Relaxed structures from a DFT study of these cases:
- solid Ru(C6H4F3S)(C5H5); molecular crystal, 2 formula units per primitive cell
- gaseous Ru(C6H4F3S)(C5H5); 2 formula units per primitive cell

They can include metastable forms, forms that only their symmetry keeps from distorting, and reference structures, such as a clean host or a free molecule. Many lattices were held, and may come from another functional.

The crystal (Ru(C6H4F3S)(C5H5)), relaxed in rev-vdW-DF2 with the lattice free:
{"group": "P-1", "cell": {"a": 5.647, "b": 9.953, "c": 10.041, "alpha": 86.84, "beta": 85.42, "gamma": 76.6}, "sites": [["C", "2i", 0.1791, 0.5882, 0.2469], ["C", "2i", 0.2293, 0.9005, 0.3982], ["C", "2i", 0.2319, 0.1869, 0.1606], ["C", "2i", 0.3296, 0.5101, 0.346], ["C", "2i", 0.336, 0.6135, 0.1333], ["C", "2i", 0.3581, 0.187, 0.5759], ["C", "2i", 0.364, 0.9308, 0.2765], ["C", "2i", 0.3791, 0.124, 0.7076], ["C", "2i", 0.4018, 0.8283, 0.4892], ["C", "2i", 0.4173, 0.449, 0.8382], ["C", "2i", 0.4209, 0.5128, 0.7067], ["F", "2i", 0.108, 0.2341, 0.2782], ["F", "2i", 0.121, 0.269, 0.0592], ["F", "2i", 0.4602, 0.2105, 0.1639], ["H", "2i", 0.019, 0.3777, 0.7436], ["H", "2i", 0.0321, 0.9299, 0.4155], ["H", "2i", 0.1882, 0.2373, 0.532], ["H", "2i", 0.231, 0.115, 0.7815], ["H", "2i", 0.2563, 0.4486, 0.9051], ["H", "2i", 0.2625, 0.5702, 0.6566], ["H", "2i", 0.2676, 0.4725, 0.4435], ["H", "2i", 0.2791, 0.6706, 0.0413], ["H", "2i", 0.3596, 0.7927, 0.5909], ["Ru", "2i", 0.4269, 0.7099, 0.3071], ["S", "2i", 0.2303, 0.0092, 0.1314]]}

A free molecule (11 C, 3 F, 9 H, 1 Ru and 1 S atoms), relaxed in rev-vdW-DF2:
25
pbc="F F F"
H 2.567 -0.28 -2.642
H 2.573 2.183 -1.503
H 2.407 -2.121 -0.655
H 2.417 1.863 1.187
H 2.309 -0.796 1.708
H -1.068 -0.164 -2.865
H -1.062 2.293 -1.729
H -1.224 -2.016 -0.873
H -1.214 1.976 0.973
F -3.227 -1.649 3.583
F -3.658 -1.855 1.433
F -3.653 0.126 2.349
S -1.228 -0.964 2.093
C -3.02 -1.084 2.36
C 2.507 -0.068 -1.577
C 2.51 1.235 -0.975
C 2.423 -1.042 -0.527
C 2.429 1.066 0.448
C 2.375 -0.34 0.723
C -1.109 0.043 -1.798
C -1.106 1.347 -1.196
C -1.183 -0.936 -0.758
C -1.177 1.188 0.224
C -1.225 -0.228 0.5
Ru 0.638 0.222 -0.484

A free molecule (11 C, 3 F, 9 H, 1 Ru and 1 S atoms), relaxed in rev-vdW-DF2:
25
pbc="F F F"
H 0.101 -2.508 1.743
H -2.439 -2.403 0.797
H 1.79 -2.447 -0.382
H -2.32 -2.274 -1.909
H 0.291 -2.305 -2.638
H -2.733 1.327 -0.405
H -1.049 1.387 -2.523
H -1.232 1.154 1.863
H 1.503 1.252 -1.579
F 2.585 3.409 0.757
F 3.326 2.738 2.721
F 1.228 3.36 2.466
S 1.889 0.948 1.528
C 2.26 2.692 1.872
C -0.19 -2.447 0.697
C -1.532 -2.394 0.197
C 0.704 -2.415 -0.427
C -1.469 -2.327 -1.234
C -0.089 -2.342 -1.62
C -1.647 1.282 -0.355
C -0.754 1.314 -1.479
C -0.867 1.182 0.839
C 0.588 1.234 -0.992
C 0.523 1.153 0.448
Ru -0.465 -0.57 -0.386
